Relaxed structures: Fm-3m Th(100) on Im-3m W(100)

4 cells of Th(100) on 5 of W(100), with [01-1] along [02-1]; the film is strained by −0.5% and −0.5% in the plane and +1.6% along its normal. The learned potential PET-MAD placed the film on the substrate, for up to three pairs of terminations. DFT then relaxed up to 6 Å on each side of the interface, with the rest of the substrate held and the rest of the film rigid, and the same atoms of each slab alone.

The interface (Th20W40), relaxed in r2SCAN+rVV10:
60
Lattice="3.1589 6.3177 0 -6.3177 3.1589 0 0 0 38.4" pbc="T T F"
W -1.573 1.579 7.672
W -4.732 4.738 7.672
W -1.573 4.738 7.672
W 1.586 4.738 7.672
W -1.573 7.897 7.672
W -6.315 3.159 9.067
W -3.156 3.159 9.067
W 0.002 3.159 9.067
W -3.156 6.318 9.067
W 0.002 6.318 9.067
W -1.579 1.58 10.717
W -4.738 4.738 10.717
W -1.579 4.738 10.717
W 1.58 4.738 10.717
W -1.579 7.897 10.717
W 0 0 12.261
W -3.159 3.159 12.261
W 0 3.159 12.261
W -3.159 6.318 12.261
W 0 6.318 12.261
W -1.581 1.582 13.859
W -4.74 4.737 13.859
W -1.578 4.74 13.859
W 1.581 4.737 13.859
W -1.579 7.898 13.863
W -3.163 3.162 15.416
W 0 3.16 15.424
W -3.155 6.316 15.416
W 0.002 6.323 15.416
W 3.157 6.314 15.416
W -1.585 1.599 17.043
W -4.756 4.734 17.043
W -1.561 4.746 17.043
W 1.586 4.721 17.043
W -1.579 7.898 17.024
W -3.166 3.191 18.537
W -3.151 6.29 18.537
W 0.031 6.327 18.537
W 3.129 6.312 18.537
W -0.001 3.16 18.615
Th -1.991 1.718 20.678
Th -4.874 4.335 20.675
Th 1.983 4.608 20.676
Th -1.446 5.153 20.678
Th -0.014 3.171 23.45
Th -3.175 4.748 23.571
Th 1.592 6.319 23.569
Th -1.575 7.9 23.564
Th -2.37 2.371 25.975
Th -5.529 3.951 25.975
Th -0.791 5.53 25.975
Th -3.95 7.109 25.975
Th -0.005 3.169 28.375
Th -3.163 4.748 28.375
Th 1.575 6.328 28.375
Th -1.584 7.907 28.375
Th -2.384 2.38 30.722
Th -5.543 3.959 30.722
Th -0.804 5.539 30.722
Th -3.963 7.118 30.722

The strained slab of Fm-3m Th(100) alone (Th20), relaxed in r2SCAN+rVV10:
20
Lattice="3.1589 6.3177 0 -6.3177 3.1589 0 0 0 23.04" pbc="T T F"
Th -2.383 2.378 6.734
Th -5.54 3.961 6.734
Th -0.802 5.537 6.734
Th -3.959 7.12 6.735
Th -0.01 3.164 9.101
Th -3.165 4.75 9.101
Th 1.57 6.323 9.101
Th -1.585 7.91 9.101
Th -2.375 2.374 11.513
Th -5.534 3.953 11.513
Th -0.795 5.532 11.513
Th -3.954 7.112 11.513
Th -0.009 3.171 13.913
Th -3.168 4.751 13.913
Th 1.57 6.33 13.913
Th -1.589 7.91 13.913
Th -2.388 2.382 16.26
Th -5.547 3.962 16.26
Th -0.809 5.541 16.26
Th -3.968 7.121 16.26
